Relaxed structures: amorphous Si55Mg45 oxide

A learned potential made each cell by melting and quenching, and DFT then relaxed it at 0 K.

A cell of the glass, with its volume free (Mg18O62Si22), relaxed in r2SCAN+rVV10:
102
Lattice="10.8492 0 0 0 10.8492 0 0 0 10.8492" pbc="T T T"
Si 7.317 4.251 0.206
O 3.761 6.058 0.22
Mg 6.601 8.571 0.238
O 2.383 3.914 0.257
Si 5.745 0.69 0.38
Mg 9.943 3.871 0.407
Si 2.238 5.543 0.501
O 0.198 8.642 0.543
O 7.329 0.763 0.658
O 8.466 5.295 0.745
O 2.814 8.775 0.849
Si 9.516 8.815 0.949
O 5.317 10.042 0.935
O 4.944 2.013 1.008
Mg 2.855 1.707 1.05
O 9.676 1.935 1.332
O 6.535 7.058 1.42
O 7.061 3.299 1.508
Si 8.546 0.785 1.741
Si 3.882 9.523 1.79
O 9.267 10.206 1.779
Si 7.95 6.425 1.931
O 9.113 7.572 1.938
O 4.736 4.379 1.982
O 1.844 6.063 1.959
Mg 4.709 6.406 2.134
Mg 1.323 7.995 2.114
O 1.385 1.746 2.214
O 10.79 4.015 2.217
O 3.392 0.135 2.265
Si 5.612 3.081 2.26
Si 10.837 2.44 2.465
O 4.331 8.413 2.886
O 8.029 1.123 3.244
O 7.733 5.661 3.276
Mg 1.919 0.397 3.533
Mg 0.883 5.211 3.533
O 1.293 9.466 3.488
O 5.467 2.348 3.629
O 10.404 1.863 3.915
O 0.826 7.062 4.091
O 2.74 4.175 4.433
O 4.791 6.112 4.385
Si 8.88 1.74 4.486
Mg 3.977 2.529 4.755
Mg 6.843 6.354 4.777
Si 1.202 8.461 4.754
Mg 4.394 8.132 4.857
O 8.33 3.165 4.983
O 2.569 1.252 5.175
Si 3.816 5.121 5.23
O 10.619 4.488 5.269
O 6.379 8.186 5.3
O 2.573 8.416 5.646
O 9.047 0.752 5.741
Si 9.106 4.367 5.802
O 0.073 9.02 5.822
O 8.227 5.698 5.934
O 4.718 3.924 6.077
Mg 1.389 4.461 6.345
O 2.966 5.8 6.365
Si 2.232 1.335 6.753
Si 6.606 8.791 6.777
O 7.087 10.355 6.865
Si 8.48 0.231 7.145
O 1.19 0.18 7.227
Mg 2.035 7.217 7.244
O 5.011 8.915 7.232
O 1.714 2.77 7.269
Si 0.285 9.704 7.265
O 8.933 3.878 7.443
O 3.699 1.098 7.5
Si 5.22 4.174 7.663
O 0.841 5.717 7.72
O 7.638 7.98 7.708
O 5.879 5.654 7.76
Mg 7.868 6.049 7.802
O 9.599 10.061 7.784
O 6.421 3.085 7.936
O 8.373 1.393 8.252
Si 7.975 2.941 8.364
O 0.708 8.595 8.356
O 3.248 7.49 8.721
Si 4.34 8.67 8.689
O 4.03 4.057 8.783
Mg 9.238 8.306 8.848
O 9.501 6.349 9.047
Si 3.823 0.686 9.058
Si 0.094 5.597 9.119
Mg 2.012 3.276 9.191
O 3.456 9.953 9.177
Mg 4.842 6.248 9.419
O 0.102 4.051 9.632
O 5.361 0.786 9.653
O 5.495 8.132 9.652
O 2.794 1.535 9.954
O 8.195 3.375 9.954
Mg 1.75 8.367 10.082
O 1.175 6.274 10.267
O 6.068 4.878 10.356
O 8.467 8.842 10.558
Mg 4.356 4.076 10.844

A cell of the glass, with its volume free (Mg18O62Si22), relaxed in r2SCAN+rVV10:
102
Lattice="10.8175 0 0 0 10.8175 0 0 0 10.8175" pbc="T T T"
O 1.015 6.176 0.015
O 3.614 8.576 0.133
Mg 9.407 2.223 0.203
O 2.018 3.35 0.196
Mg 10.257 10.076 0.248
Si 10.489 6.783 0.691
Mg 2.369 7.28 0.928
Mg 7.246 9.774 0.863
Si 2.779 2.187 0.972
Mg 6.059 2.15 0.97
O 0.147 8.361 0.981
O 5.836 0.285 1.225
O 4.252 2.753 1.186
O 3.787 5.808 1.176
O 5.801 7.355 1.265
O 9.146 0.458 1.401
Si 5.119 6.095 2.029
O 6.19 4.907 2.144
O 9.646 2.794 2.173
O 10.28 6.277 2.225
O 2.052 1.767 2.33
O 6.843 2.439 2.678
Si 9.354 1.322 2.774
O 7.312 9.427 2.839
Mg 10.137 4.482 2.945
O 2.223 7.658 2.909
Mg 0.259 7.972 2.977
Mg 6.483 0.479 3.181
Si 6.694 3.865 3.327
O 10.771 0.883 3.621
O 4.616 6.481 3.572
Si 1.53 1.102 3.664
O 1.012 4.297 3.841
O 8.115 4.537 3.911
Si 3.485 7.647 3.883
Si 8.221 8.729 3.939
O 9.822 9.054 3.927
O 2.246 10.508 3.918
O 8.381 0.906 3.994
O 8.019 7.124 3.96
O 4.339 9.012 3.982
O 4.682 0.807 4.132
O 5.583 3.873 4.487
Si 3.756 10.396 4.599
Si 8.097 5.849 4.941
O 1.97 2.036 4.984
Mg 4.31 2.546 4.957
Mg 9.675 10.716 5.118
Si 1.625 3.731 5.164
Mg 4.891 5.428 5.431
O 3.094 7.234 5.411
O 7.899 9.348 5.456
O 9.574 5.753 5.641
O 3.107 4.144 5.685
O 6.863 5.86 5.93
O 3.433 10.328 6.183
O 0.476 3.792 6.361
O 6.191 0.222 6.464
O 0.106 0.227 6.607
Si 2.08 7.455 6.645
O 1.171 8.748 6.597
Si 10.655 5.25 6.723
O 1.159 6.176 6.704
Mg 2.303 1.056 6.838
Si 6.967 9.631 6.764
O 4.319 2.072 6.858
O 5.871 8.491 7.101
O 4.736 5.566 7.365
Si 5.522 1.217 7.574
Si 0.531 9.867 7.602
Mg 6.616 6.628 7.723
Mg 4.263 9.432 7.728
Mg 3.653 3.611 7.891
O 6.697 2.279 7.986
O 3.085 7.602 7.961
O 7.997 9.986 7.96
O 10.152 5.334 8.235
O 8.242 7.412 8.355
O 2.043 2.24 8.465
Si 3.877 6.242 8.526
O 1.792 10.516 8.506
O 10.351 9.132 8.618
O 4.807 0.294 8.705
Si 8.709 8.83 8.892
O 7.606 4.724 8.952
O 2.868 5.109 9.079
Si 6.722 3.322 9.249
Si 1.623 1.064 9.514
O 5.151 3.673 9.475
Si 9.122 5.116 9.507
O 5.019 6.762 9.561
Mg 1.02 4.482 9.852
O 0.173 0.962 10.211
O 9.936 3.888 10.178
O 5.983 9.14 10.188
O 8.643 9.243 10.44
O 7.435 2.599 10.501
O 9.21 6.351 10.577
Mg 4.586 10.558 10.645
O 2.778 0.865 10.734
Si 5.096 7.952 10.723
Mg 3.822 4.308 10.792

A cell of the glass, with its volume free (Mg18O62Si22), relaxed in r2SCAN+rVV10:
102
Lattice="10.9682 0 0 0 10.9682 0 0 0 10.9682" pbc="T T T"
O 7.875 2.75 0.114
O 3.761 7.205 0.09
Mg 7.767 7.514 0.188
O 9.825 10.621 0.213
O 1.026 1.9 0.326
O 7.34 5.452 0.29
O 6.762 0.433 0.413
Si 8.425 4.288 0.379
O 5.977 8.327 0.413
O 1.318 6.266 0.758
Si 10.865 6.945 0.945
O 0.078 8.598 0.931
Si 4.647 3.569 1.013
Si 7.08 1.78 1.246
O 3.145 3.029 1.27
Mg 6.572 9.766 1.405
Si 9.846 9.624 1.51
Si 2 1.965 1.633
O 5.69 2.483 1.61
O 9.453 4.226 1.605
O 8.391 8.915 1.593
Mg 2.854 7.166 1.944
O 2.652 0.531 2.033
O 4.85 4.865 1.973
O 10.045 6.613 2.316
O 2.497 8.944 2.521
O 7.989 1.641 2.552
O 1.124 2.418 2.908
Si 9.749 5.126 2.948
O 10.094 10.381 2.886
Si 2.571 10.351 3.215
O 6.408 10.208 3.281
Mg 8.218 10.834 3.362
Si 4.249 4.985 3.472
O 3.095 6.047 3.493
O 0.157 4.685 3.658
O 8.551 4.823 3.943
O 3.952 3.497 4.087
O 5.22 8.066 4.124
Si 0.623 3.242 4.197
O 3.953 10.42 4.237
Mg 8.381 2.492 4.359
Si 5.391 9.668 4.387
O 1.582 10.848 4.412
O 5.505 5.528 4.457
Mg 10.641 0.282 4.584
O 10.395 2.382 4.894
O 8.588 0.589 5.045
Mg 7.292 5.106 5.31
Si 5.446 6.945 5.256
O 1.692 3.394 5.385
Si 3.304 3.224 5.556
O 7.072 3.234 5.645
Mg 2.892 0.175 5.896
O 5.829 9.744 5.958
O 6.796 6.895 6.145
O 3.634 1.873 6.298
O 4.196 7.079 6.352
Mg 7.49 10.792 6.392
O 3.794 4.455 6.509
O 10.79 10.943 6.562
Mg 10.3 1.891 6.924
O 0.182 8.297 6.881
O 1.841 6.226 7.022
O 8.656 9.303 7.04
Si 7.12 2.738 7.192
Si 3.404 5.848 7.191
Mg 4.624 8.823 7.274
Si 10.239 9.604 7.251
O 6.628 1.205 7.422
O 8.71 2.84 7.596
O 3.346 10.202 7.595
Si 0.757 7.113 7.826
Mg 7.448 7.94 7.957
O 6.186 3.654 8.176
O 10.515 6.068 8.203
Mg 4.284 2.99 8.728
O 3.877 5.747 8.708
O 0.006 1.921 8.817
O 7.904 6.249 8.821
O 5.481 8.07 8.841
O 10.46 9.758 8.906
Si 3.493 10.835 9.098
O 8.437 0.557 9.194
O 2.417 2.938 9.177
O 1.434 7.659 9.194
O 4.566 1.031 9.276
Si 9.379 5.855 9.313
Mg 6.491 0.783 9.379
Mg 9.206 2.358 9.428
Mg 6.081 5.159 9.469
O 1.956 0.26 9.571
Si 1.362 1.877 9.675
O 8.117 8.919 9.739
Si 9.088 10.192 9.769
O 9.375 4.338 9.956
Mg 2.514 6.146 10.104
Mg 1.08 9.401 10.119
O 3.816 9.6 10.135
Si 4.762 8.245 10.337
O 4.903 3.918 10.454
O 9.764 6.742 10.678

A cell of the glass, with its volume free (Mg18O62Si22), relaxed in r2SCAN+rVV10:
102
Lattice="11.0189 0 0 0 11.0189 0 0 0 11.0189" pbc="T T T"
O 5.37 0.756 0.131
O 9.468 2.803 0.166
O 10.891 0.583 0.261
Mg 8.287 5.884 0.506
Mg 4.334 9.958 0.52
O 4.183 2.969 0.682
Si 1.39 0.364 0.861
Si 5.415 6.63 0.954
Mg 0.627 5.747 1.071
O 1.925 4.352 1.282
Si 0.607 8.604 1.307
O 9.812 5.057 1.446
O 1.716 7.452 1.369
O 4.864 8.1 1.386
Si 3.492 4.11 1.527
O 4.182 5.621 1.487
Si 9.428 3.506 1.63
O 6.751 6.187 1.727
Mg 4.726 1.432 1.865
O 1.14 10.035 1.859
O 1.838 1.428 2.013
O 7.862 3.42 2.061
O 10.356 7.961 2.117
O 4.098 10.649 2.415
Mg 2.908 6.71 2.638
O 10.389 2.741 2.665
Mg 1.258 3.165 2.692
O 3.586 3.64 3.12
O 6.076 1.807 3.189
Mg 4.922 9.114 3.194
Si 7.092 3.018 3.427
Mg 2.429 0.178 3.509
O 1.537 5.654 3.591
O 8.127 7.694 3.59
Si 9.671 7.967 3.615
Mg 7.039 6.141 3.763
O 3.705 7.789 4.026
Mg 10.037 1.477 4.085
O 6.511 4.298 4.173
O 10.124 9.443 4.171
O 8.244 2.417 4.433
O 0.561 0.493 4.605
O 3.602 1.474 4.577
O 10.469 6.883 4.561
O 1.665 3.15 4.691
Si 3.352 3.065 4.652
Mg 5.452 0.934 4.822
O 1.852 9.454 4.787
Si 0.825 6.134 4.928
O 5.431 9.998 4.905
Si 0.305 10.018 5.096
Si 2.824 8.219 5.307
O 10.291 2.811 5.636
O 6.664 6.299 5.745
O 4.047 3.906 5.82
O 1.792 7.103 5.847
Si 8.704 2.449 6.041
Si 0.72 3.38 6.013
O 0.539 5.016 6.115
Mg 6.193 4.265 6.194
O 8.785 0.871 6.26
O 6.01 1.976 6.42
Si 5.133 9.552 6.428
O 8.794 7.814 6.494
O 3.779 8.652 6.526
O 10.888 9.592 6.611
Si 7.247 7.358 6.762
O 8.121 3.55 7.033
O 6.402 8.738 7.003
O 1.445 2.668 7.249
Si 9.8 8.696 7.413
O 4.863 10.842 7.354
Si 5.465 1.288 7.771
Mg 3.854 3.925 7.804
Mg 8.539 0.336 8.022
O 5.582 4.782 8.112
O 7.208 6.82 8.333
Mg 0.697 5.828 8.354
O 10.651 7.643 8.36
O 8.878 9.523 8.446
O 4.369 2.146 8.556
O 2.264 4.661 8.612
O 10.801 4.08 8.651
O 6.73 0.862 8.819
Si 1.241 3.359 8.787
Mg 8.976 3.549 8.938
O 9.548 1.567 9.047
Si 6.484 5.561 9.172
Mg 7.538 8.455 9.502
O 1.653 2.376 9.935
O 7.693 4.771 9.903
Si 10.417 7.57 10.037
Mg 3.462 1.747 10.255
O 0.253 6.247 10.272
O 6.298 9.639 10.295
Si 6.655 0.19 10.377
O 5.674 6.415 10.36
O 8.873 7.445 10.48
Si 9.593 1.272 10.62
O 0.094 8.833 10.787
O 2.663 11.017 10.939
O 8.174 0.46 10.969

A cell of the glass, with its volume free (Mg18O62Si22), relaxed in r2SCAN+rVV10:
102
Lattice="10.7073 0 0 0 10.7073 0 0 0 10.7073" pbc="T T T"
O 4.035 6.02 0.016
O 7.061 0.646 0.09
Si 8.338 1.758 0.115
Si 10.32 8.89 0.302
O 7.626 3.205 0.364
Mg 0.553 1.362 0.892
Si 1.498 4.36 0.915
O 8.728 8.731 0.936
O 5.558 8.809 0.898
O 1.117 5.974 1.034
O 2.292 0.465 1.192
O 9.27 1.451 1.395
O 0.432 3.32 1.449
O 5.55 4.39 1.399
Si 4.172 5.209 1.372
Si 8.172 7.149 1.4
Mg 7.156 9.878 1.465
O 0.485 8.425 1.63
O 2.917 4.201 1.7
Si 6.815 3.501 1.754
O 9.501 6.479 2.136
Si 0.371 6.9 2.191
O 6.377 2.042 2.3
O 7.055 7.245 2.544
Si 2.838 0.05 2.632
Mg 9.535 3.138 2.566
O 4.209 6.23 2.657
O 7.871 4.181 2.755
Mg 5.1 8.328 2.759
O 3.245 9.22 2.91
O 4.102 1.022 3.056
O 6.289 10.237 3.184
Si 5.677 1.01 3.331
O 1.109 6.642 3.574
O 1.659 0.493 3.677
Mg 7.487 5.687 3.949
O 10.558 3.503 4.169
Si 4.388 6.003 4.303
Mg 2.338 8.076 4.278
Mg 1.346 4.736 4.534
O 5.548 4.884 4.558
O 4.483 7.625 4.571
O 8.587 1.994 4.721
O 5.868 1.803 4.8
O 2.513 2.812 4.781
Si 1.902 1.36 5.041
O 3.111 5.396 5.06
Mg 4.338 3.291 5.204
Si 10.036 2.512 5.323
O 7.018 6.818 5.397
O 0.388 1.332 5.671
Si 7.264 1.98 5.708
O 8.865 5.507 5.908
O 1.611 8.804 5.949
O 2.9 0.481 6.029
Mg 5.738 8.146 5.966
O 0.763 5.322 6.334
O 7.429 0.616 6.524
O 7.144 3.284 6.612
Si 8.155 6.995 6.599
O 7.553 8.741 6.559
O 9.797 3.223 6.746
Mg 6.18 5.1 6.716
Si 2.523 9.818 6.814
Si 10.045 4.889 6.903
Mg 2.584 5.073 7.043
O 4.845 6.567 6.985
O 4.549 3.747 7.084
O 3.949 9.007 7.155
O 9.587 7.407 7.28
Si 8.006 10.067 7.355
Mg 0.217 8.682 7.55
O 1.937 3.319 7.624
O 9.567 10.177 7.681
O 7.354 6.41 7.941
Si 3.999 7.516 7.925
O 1.658 10.076 8.171
O 2.595 6.818 8.258
Mg 8.16 3.491 8.407
Si 5.061 3.196 8.529
O 9.61 4.896 8.476
O 5.9 1.762 8.605
Mg 10.571 0.787 8.699
O 7.04 10.032 8.681
O 6.173 4.284 8.974
Si 2.176 3.004 9.13
Mg 9.089 6.638 9.111
O 5.036 7.858 9.186
Si 6.125 0.41 9.423
O 8.982 1.865 9.355
O 3.788 2.887 9.5
Mg 6.166 6.148 9.599
O 1.371 1.7 9.7
O 10.579 7.813 9.828
O 4.684 10.454 9.809
O 1.707 4.322 10.026
Mg 2.216 10.507 10.064
Mg 2.186 6.85 10.179
Si 4.535 8.888 10.387
O 2.948 8.689 10.491
O 0.016 10.365 10.529
O 7.805 6.474 10.699
